Relaxed point defects in FePd3 (Pm-3m)

Each is one defect in a periodic cell, named by the atoms that it adds and removes. Nearby atoms may have rearranged, and its site needn't be the most stable one. Unless it was free, the lattice is the bulk crystal's, which may come from another functional.

One Fe vacancy (Fe11Pd36, net moment 49.5 μB), relaxed in r2SCAN:
47
Lattice="3.8606 7.7212 3.8606 3.8606 3.8606 -7.7212 -7.7212 3.8606 3.8606" pbc="T T T"
Pd 1.922 3.861 -5.783
Pd 3.86 5.796 -5.785
Pd 1.93 1.93 -3.861
Fe 0 3.861 -3.86
Pd -1.923 5.783 -3.861
Pd 1.929 5.793 -3.86
Fe -0.023 7.722 -3.861
Fe 3.878 7.721 -3.878
Pd 5.785 9.646 -3.86
Pd 0 1.938 -1.938
Pd -1.93 3.861 -1.93
Pd 1.932 3.862 -1.931
Pd -3.861 5.783 -1.923
Pd 0.001 5.79 -1.929
Pd 3.861 5.791 -1.93
Pd -1.926 7.72 -1.926
Pd 1.933 7.721 -1.933
Pd 3.86 9.65 -1.929
Pd 0.001 9.65 -1.928
Pd 1.931 11.581 -1.932
Pd -1.938 1.938 0
Fe -0.002 3.836 -0.002
Fe -3.86 3.861 0
Pd -1.929 5.79 0.001
Pd 1.928 5.792 -0.001
Fe -3.861 7.722 -0.023
Fe 0 7.721 0
Fe 3.861 7.72 0.023
Pd -1.928 9.65 0.001
Pd 1.929 9.652 -0.001
Fe 0.002 11.606 0.002
Pd -3.861 1.93 1.93
Pd -5.783 3.861 1.922
Pd -1.931 3.862 1.932
Pd 1.93 3.861 1.93
Pd -3.86 5.793 1.929
Pd -0.001 5.792 1.928
Pd -1.933 7.721 1.933
Pd 1.926 7.722 1.926
Pd -0.001 9.652 1.929
Pd -1.932 11.581 1.931
Pd -5.785 5.796 3.86
Pd -1.93 5.791 3.861
Fe -3.878 7.721 3.878
Fe 0.023 7.72 3.861
Pd -1.929 9.65 3.86
Pd -3.86 9.646 5.785
